Relaxed structures: Ge0.90625Sn0.09375/Si0.25Ge0.75 on Si0.25Ge0.75(001)

Each layer is strained to the substrate's lattice, and an alloy is one quasirandom cell.

A superlattice of the two layers (Ge83Si10Sn3), relaxed in r2SCAN:
96
Lattice="7.9139 0 0 0 7.9139 0 0 0 34.2914" pbc="T T T"
Ge 3.98 0.023 0.751
Ge 7.891 0.001 0.779
Ge 3.969 3.931 0.767
Ge 7.902 3.953 0.796
Ge 1.987 0.004 2.147
Ge 5.925 0.001 2.233
Ge 1.988 3.95 2.197
Ge 5.926 3.949 2.235
Ge 1.992 1.949 3.605
Ge 1.984 5.962 3.578
Ge 5.923 1.974 3.671
Ge 5.926 5.933 3.671
Ge 0.027 1.952 5.039
Ge 0.045 5.952 5.047
Ge 3.93 1.955 5.093
Ge 3.907 5.954 5.062
Ge 0.107 3.942 6.42
Ge 0.026 0.006 6.509
Ge 3.84 3.969 6.465
Ge 3.934 7.895 6.554
Sn 5.951 4.016 7.917
Ge 5.958 7.868 7.925
Ge 1.958 0.017 8.012
Ge 1.952 3.931 7.997
Ge 1.897 5.929 9.398
Ge 1.97 1.976 9.505
Ge 6.036 6.029 9.476
Sn 5.922 1.9 9.595
Sn 3.944 5.949 10.964
Ge 0.033 5.957 10.961
Ge 0.104 1.965 11.065
Ge 3.834 1.96 11.083
Ge 0.023 3.98 12.433
Ge 3.933 3.896 12.526
Ge 0.051 7.896 12.47
Ge 3.908 0.054 12.559
Ge 5.956 0.016 13.885
Ge 5.958 3.941 13.886
Ge 1.955 3.969 13.94
Ge 1.957 7.907 13.986
Ge 5.963 1.977 15.337
Ge 5.939 5.937 15.31
Ge 1.952 1.99 15.379
Ge 1.973 5.928 15.388
Ge 3.973 1.984 16.762
Ge 7.898 1.979 16.809
Ge 3.976 5.934 16.772
Ge 7.894 5.937 16.785
Ge 3.973 0.004 18.198
Ge 3.973 3.957 18.2
Ge 7.898 3.961 18.214
Ge 7.898 7.912 18.227
Ge 1.987 0.009 19.62
Ge 1.98 3.951 19.611
Ge 5.934 3.981 19.652
Ge 5.926 7.895 19.67
Ge 1.979 5.933 21.022
Si 5.935 5.927 21.045
Ge 2 1.985 21.063
Ge 5.914 1.992 21.074
Ge 3.977 5.904 22.425
Ge 7.893 5.931 22.44
Ge 0 1.984 22.491
Si 3.957 2.011 22.456
Ge 3.965 0.02 23.799
Si 3.938 3.941 23.821
Si 0.019 3.974 23.848
Si 7.907 7.898 23.827
Si 1.985 3.964 25.17
Ge 5.929 3.986 25.197
Ge 1.958 7.907 25.192
Ge 5.957 7.885 25.223
Ge 1.974 2.011 26.577
Ge 5.943 1.985 26.604
Ge 2.006 5.903 26.594
Si 5.911 5.929 26.618
Ge 0.004 1.991 28.021
Ge 3.956 1.983 28.006
Si 3.979 5.931 27.975
Ge 7.893 5.923 27.987
Ge 3.966 3.995 29.394
Ge 7.909 3.965 29.442
Ge 0.002 7.907 29.418
Ge 3.96 7.876 29.386
Ge 1.994 3.965 30.834
Ge 1.991 7.904 30.83
Ge 5.928 7.885 30.842
Ge 5.923 3.985 30.853
Si 5.935 5.934 32.241
Ge 2.015 1.977 32.26
Ge 5.901 1.978 32.25
Ge 1.98 5.935 32.262
Ge 7.905 1.98 33.649
Ge 3.995 5.932 33.644
Ge 7.878 5.931 33.648
Si 3.967 1.979 33.661
